Relaxed point defects in SrGeO3 (Pm-3m)

Each is one defect in a periodic cell, named by the atoms that it adds and removes. Nearby atoms may have rearranged, and its site needn't be the most stable one. Unless it was free, the lattice is the bulk crystal's, which may come from another functional.

One O vacancy (Ge16O47Sr16), relaxed in r2SCAN:
79
Lattice="7.6058 7.6058 0 7.6058 0 7.6058 -15.2116 -15.2116 -15.2116" pbc="T T T"
Ge -13.27 -13.31 -13.31
O -11.432 -13.31 -13.31
O -9.533 -11.422 -13.31
Ge -9.501 -9.528 -13.31
O -5.797 -7.618 -13.31
O -9.533 -13.31 -11.422
Sr -7.606 -7.641 -11.373
Sr -3.81 -7.616 -11.399
Ge -9.501 -13.31 -9.528
O -7.606 -9.507 -9.507
Ge -5.7 -9.507 -9.507
O -5.7 -7.609 -9.504
O -3.803 -5.704 -9.507
O -1.906 -3.8 -9.51
O -5.797 -13.31 -7.618
Sr -7.606 -11.373 -7.641
Sr -3.81 -11.399 -7.616
O -5.7 -9.504 -7.609
Sr -3.796 -7.616 -7.616
O -5.679 -5.704 -7.593
O -1.809 -5.704 -7.618
O -3.803 -9.507 -5.704
O -5.679 -7.593 -5.704
O -1.809 -7.618 -5.704
O -3.779 -5.704 -5.704
Ge -1.942 -5.704 -5.704
O -1.809 -3.79 -5.704
O 1.809 -3.79 -5.704
Ge 1.895 -1.881 -5.704
O 0 -1.843 -5.704
O -1.906 -9.51 -3.8
O -1.809 -5.704 -3.79
O 1.809 -5.704 -3.79
Sr 0 -3.767 -3.767
Sr 3.796 -3.793 -3.793
O 1.906 -1.898 -3.8
Sr 3.81 -0.01 -3.793
O 1.927 1.901 -3.816
Ge 1.895 -5.704 -1.881
O 1.906 -3.8 -1.898
O 0 -1.901 -1.901
Ge 1.906 -1.901 -1.901
O 3.803 -1.901 -1.901
Ge 5.7 -1.901 -1.901
O 1.906 -0.003 -1.905
O 5.7 -0.003 -1.898
O 3.803 1.901 -1.901
Ge 5.711 1.901 -1.881
O 5.7 3.806 -1.898
O 0 -5.704 -1.843
Sr 3.81 -3.793 -0.01
O 1.906 -1.905 -0.003
O 5.7 -1.898 -0.003
Sr 0 -0.036 -0.036
Sr 3.796 -0.01 -0.01
Sr 7.606 0.001 0.001
O 5.679 1.901 0.013
Sr 7.606 3.802 0.001
O 1.927 -3.816 1.901
O 3.803 -1.901 1.901
Ge 5.711 -1.881 1.901
O 5.679 0.013 1.901
Ge 5.707 1.901 1.901
O 7.606 1.901 1.901
Ge 9.504 1.901 1.901
O 7.606 5.646 1.901
Ge 9.501 5.684 1.901
O 5.7 -1.898 3.806
Sr 7.606 0.001 3.802
Sr 7.606 3.802 3.802
Sr 11.416 3.813 3.813
O 9.511 5.701 3.806
O 7.606 1.901 5.646
Ge 9.501 1.901 5.684
O 9.511 3.806 5.701
O 11.409 5.704 5.704
Ge 13.306 5.704 5.704
O 13.306 7.603 5.701
O 13.306 5.701 7.603
